Relaxed structures from a DFT study of GaMe3 adsorbed on bare monoclinic HfO2(001)

They can include metastable forms and reference structures, such as a clean host or a free molecule. Learned potentials proposed many of the starting structures, and made any amorphous part.

A slab (C3GaH9Hf32O64), relaxed in r2SCAN+rVV10 with the first 24 atoms held:
109
Lattice="10.179 0 0 0 10.3684 0 0 0 31" pbc="T T F"
O 4.043 3.686 5
O 9.132 3.686 5
O 4.043 8.87 5
O 9.132 8.87 5
O 1.29 1.035 5.263
O 6.38 1.035 5.263
O 1.29 6.219 5.263
O 6.38 6.219 5.263
Hf 2.806 4.949 5.895
Hf 7.896 4.949 5.895
Hf 2.806 10.133 5.895
Hf 7.896 10.133 5.895
Hf 0.106 2.399 6.099
Hf 5.196 2.399 6.099
Hf 0.106 7.583 6.099
Hf 5.196 7.583 6.099
O 1.55 3.67 6.667
O 6.64 3.67 6.667
O 1.55 8.854 6.667
O 6.64 8.854 6.667
O 3.633 1.3 6.998
O 8.723 1.3 6.998
O 3.633 6.484 6.998
O 8.723 6.484 6.998
O 3.922 3.967 7.603
O 9.018 3.966 7.586
O 3.925 9.15 7.594
O 9.014 9.151 7.591
O 0.875 1.6 7.98
O 5.964 1.599 7.988
O 0.876 6.784 7.986
O 5.96 6.786 7.991
Hf 2.458 2.816 8.476
Hf 7.556 2.814 8.467
Hf 2.463 8.001 8.476
Hf 7.551 8.002 8.469
Hf 4.743 0.237 8.816
Hf 9.833 0.241 8.814
Hf 4.743 5.425 8.824
Hf 9.836 5.42 8.814
O 1.231 4.179 9.297
O 6.321 4.181 9.283
O 1.228 9.363 9.288
O 6.314 9.361 9.295
O 3.197 1.319 9.72
O 8.287 1.323 9.723
O 3.19 6.501 9.739
O 8.287 6.509 9.722
O 3.587 3.867 10.232
O 8.69 3.867 10.188
O 3.583 9.033 10.211
O 8.666 9.049 10.199
O 0.477 1.026 10.627
O 0.462 6.196 10.648
O 5.544 0.999 10.657
O 5.545 6.184 10.662
Hf 7.133 4.943 11.106
Hf 2.045 4.961 11.128
Hf 7.12 10.122 11.119
Hf 2.051 10.151 11.106
Hf 4.335 2.383 11.477
Hf 9.434 2.389 11.455
Hf 4.307 7.538 11.492
Hf 9.394 7.559 11.454
O 5.942 3.566 11.933
O 0.772 8.827 11.937
O 0.865 3.575 11.958
O 5.894 8.762 11.956
O 7.938 1.242 12.332
O 2.856 1.251 12.337
O 7.922 6.41 12.339
O 2.828 6.405 12.377
O 8.298 3.877 12.866
O 3.129 9.09 12.895
O 8.223 9.074 12.913
O 3.183 3.908 13.023
O 0.151 1.526 13.26
O 5.227 1.543 13.295
O 0.122 6.727 13.257
O 5.191 6.702 13.326
Hf 6.785 2.716 13.766
Hf 6.667 7.951 13.842
Hf 1.524 8.051 13.811
Hf 1.612 2.78 13.858
Hf 3.989 0.211 14.019
Hf 9.079 0.226 14.016
Hf 9.057 5.426 14.014
Hf 3.866 5.492 14.169
O 0.357 4.141 14.647
O 5.762 4.18 14.663
O 5.503 9.341 14.67
O 0.35 9.364 14.712
O 2.69 1.372 14.927
O 7.865 1.479 14.943
O 7.869 6.708 14.933
O 2.669 6.874 14.931
H 2.291 4.612 15.69
H 5.008 7.158 16.096
H 3.116 3.127 16.215
C 3.183 4.218 16.212
Ga 5.257 4.528 16.523
C 5.419 6.472 16.847
H 6.458 6.751 17.014
H 5.612 2.111 17.249
H 2.93 4.561 17.222
C 5.914 3.082 17.649
H 7.004 3.092 17.707
H 4.837 6.678 17.75
H 5.521 3.166 18.663

A slab (C3GaH9Hf32O64), relaxed in r2SCAN+rVV10 with the first 24 atoms held:
109
Lattice="10.179 0 0 0 10.3684 0 0 0 31" pbc="T T F"
O 4.043 3.686 5
O 9.132 3.686 5
O 4.043 8.87 5
O 9.132 8.87 5
O 1.29 1.035 5.263
O 6.38 1.035 5.263
O 1.29 6.219 5.263
O 6.38 6.219 5.263
Hf 2.806 4.949 5.895
Hf 7.896 4.949 5.895
Hf 2.806 10.133 5.895
Hf 7.896 10.133 5.895
Hf 0.106 2.399 6.099
Hf 5.196 2.399 6.099
Hf 0.106 7.583 6.099
Hf 5.196 7.583 6.099
O 1.55 3.67 6.667
O 6.64 3.67 6.667
O 1.55 8.854 6.667
O 6.64 8.854 6.667
O 3.633 1.3 6.998
O 8.723 1.3 6.998
O 3.633 6.484 6.998
O 8.723 6.484 6.998
O 3.929 3.967 7.587
O 9.013 3.968 7.601
O 9.015 9.149 7.591
O 3.924 9.152 7.591
O 0.873 1.602 7.99
O 5.961 1.606 7.984
O 0.867 6.792 7.996
O 5.96 6.79 7.99
Hf 2.467 2.817 8.467
Hf 7.546 2.822 8.476
Hf 2.462 8.003 8.468
Hf 7.554 8.001 8.476
Hf 4.742 0.243 8.814
Hf 9.835 0.234 8.812
Hf 4.744 5.422 8.817
Hf 9.833 5.423 8.825
O 1.243 4.196 9.273
O 6.325 4.194 9.288
O 1.23 9.363 9.291
O 6.323 9.373 9.28
O 3.197 1.327 9.724
O 8.286 1.317 9.722
O 3.188 6.51 9.73
O 8.274 6.496 9.737
O 3.604 3.871 10.192
O 8.678 3.865 10.225
O 3.577 9.048 10.203
O 8.673 9.025 10.207
O 5.563 1.023 10.631
O 0.449 0.985 10.652
O 0.442 6.168 10.679
O 5.538 6.194 10.655
Hf 2.048 4.946 11.108
Hf 7.142 4.984 11.123
Hf 2.029 10.121 11.121
Hf 7.147 10.153 11.097
Hf 4.344 2.39 11.454
Hf 9.421 2.374 11.463
Hf 9.383 7.531 11.507
Hf 4.291 7.554 11.46
O 0.882 3.525 11.888
O 5.967 3.576 11.937
O 5.873 8.808 11.917
O 0.804 8.756 11.954
O 2.858 1.236 12.331
O 7.936 1.255 12.339
O 2.829 6.406 12.355
O 7.883 6.433 12.375
O 3.215 3.889 12.896
O 3.134 9.075 12.92
O 8.224 9.114 12.886
O 8.305 3.902 12.998
O 0.138 1.532 13.281
O 5.234 1.537 13.261
O 0.086 6.709 13.346
O 5.191 6.738 13.282
Hf 1.676 2.739 13.765
Hf 6.691 2.797 13.828
Hf 1.555 7.972 13.843
Hf 6.633 8.044 13.76
Hf 3.985 0.236 14.014
Hf 9.064 0.241 14.033
Hf 3.951 5.445 14.054
Hf 9.119 5.325 14.201
O 0.612 4.193 14.566
O 5.497 4.168 14.641
O 0.384 9.351 14.68
O 5.489 9.369 14.671
O 2.773 1.479 14.94
O 7.811 1.472 14.939
O 2.721 6.718 14.949
O 7.86 6.909 14.923
H 8.522 3.499 15.813
C 8.614 4.423 16.412
H 5.236 6.982 16.558
Ga 7.715 6.379 16.77
H 9.611 4.365 16.854
H 5.419 5.252 16.925
H 7.9 4.191 17.215
C 5.793 6.25 17.157
H 10.036 7.352 17.244
C 9.091 7.322 17.791
H 8.787 8.352 17.99
H 5.565 6.473 18.201
H 9.274 6.839 18.753

A slab (C3GaH9Hf32O64), relaxed in r2SCAN+rVV10 with the first 24 atoms held:
109
Lattice="10.179 0 0 0 10.3684 0 0 0 31" pbc="T T F"
O 4.043 3.686 5
O 9.132 3.686 5
O 4.043 8.87 5
O 9.132 8.87 5
O 1.29 1.035 5.263
O 6.38 1.035 5.263
O 1.29 6.219 5.263
O 6.38 6.219 5.263
Hf 2.806 4.949 5.895
Hf 7.896 4.949 5.895
Hf 2.806 10.133 5.895
Hf 7.896 10.133 5.895
Hf 0.106 2.399 6.099
Hf 5.196 2.399 6.099
Hf 0.106 7.583 6.099
Hf 5.196 7.583 6.099
O 1.55 3.67 6.667
O 6.64 3.67 6.667
O 1.55 8.854 6.667
O 6.64 8.854 6.667
O 3.633 1.3 6.998
O 8.723 1.3 6.998
O 3.633 6.484 6.998
O 8.723 6.484 6.998
O 3.926 3.964 7.592
O 9.014 3.968 7.592
O 3.922 9.153 7.601
O 9.019 9.151 7.587
O 0.874 1.602 7.988
O 5.957 1.606 7.994
O 0.873 6.788 7.983
O 5.963 6.785 7.989
Hf 2.465 2.816 8.476
Hf 7.552 2.817 8.468
Hf 2.457 8.004 8.476
Hf 7.557 8 8.466
Hf 4.742 0.24 8.825
Hf 9.835 0.236 8.816
Hf 4.746 5.418 8.813
Hf 9.832 5.427 8.815
O 1.23 4.184 9.283
O 6.319 4.176 9.293
O 1.231 9.369 9.295
O 6.329 9.376 9.274
O 3.185 1.312 9.74
O 8.283 1.325 9.727
O 3.198 6.501 9.72
O 8.287 6.51 9.723
O 3.584 3.842 10.207
O 8.668 3.864 10.204
O 3.586 9.05 10.225
O 8.693 9.054 10.191
O 0.475 6.208 10.634
O 0.456 1.012 10.653
O 5.535 0.989 10.673
O 5.542 6.172 10.653
Hf 7.12 4.937 11.121
Hf 2.056 4.964 11.099
Hf 7.136 10.129 11.104
Hf 2.051 10.162 11.127
Hf 4.298 2.348 11.507
Hf 9.388 2.372 11.459
Hf 4.33 7.558 11.463
Hf 9.434 7.576 11.457
O 0.784 3.627 11.928
O 5.959 8.722 11.896
O 5.895 3.575 11.957
O 0.867 8.77 11.958
O 7.924 1.222 12.346
O 2.851 6.43 12.334
O 7.95 6.419 12.332
O 2.814 1.229 12.387
O 3.134 3.916 12.885
O 8.224 3.891 12.923
O 8.293 9.068 12.885
O 3.207 9.073 12.995
O 0.114 1.548 13.275
O 5.191 1.526 13.337
O 0.146 6.728 13.27
O 5.223 6.726 13.282
Hf 6.647 2.793 13.85
Hf 1.545 2.856 13.779
Hf 6.758 7.927 13.77
Hf 1.593 7.99 13.853
Hf 9.037 0.258 14.031
Hf 3.969 5.423 14.019
Hf 9.074 5.422 14.016
Hf 4.027 0.146 14.177
O 5.69 9.377 14.583
O 0.394 4.183 14.677
O 5.477 4.179 14.672
O 0.373 9.357 14.66
O 7.835 1.536 14.944
O 2.769 1.726 14.941
O 2.702 6.627 14.931
O 7.857 6.664 14.939
H 3.65 8.7 15.658
C 3.227 9.507 16.281
H 2.163 9.287 16.404
H 5.735 1.392 16.459
Ga 3.157 1.228 16.782
C 4.992 1.838 17.131
H 5.076 2.922 17.051
H 3.724 9.256 17.226
H 0.701 0.926 17.335
C 1.527 1.443 17.828
H 1.264 2.498 17.92
H 5.29 1.543 18.14
H 1.631 1.034 18.834

The free adsorbate (C3GaH9), relaxed in r2SCAN+rVV10:
13
C3GaH9
Ga -0.002 -0.002 0.002
C 0.645 1.844 -0.111
H 1.615 1.882 -0.613
H 0.802 2.24 0.897
H -0.044 2.508 -0.632
C -1.817 -0.441 -0.596
H -2.548 0.128 -0.017
H -2.055 -1.5 -0.502
H -1.952 -0.146 -1.64
C 1.169 -1.406 0.71
H 1.48 -2.062 -0.108
H 2.068 -1.012 1.183
H 0.638 -2.034 1.428
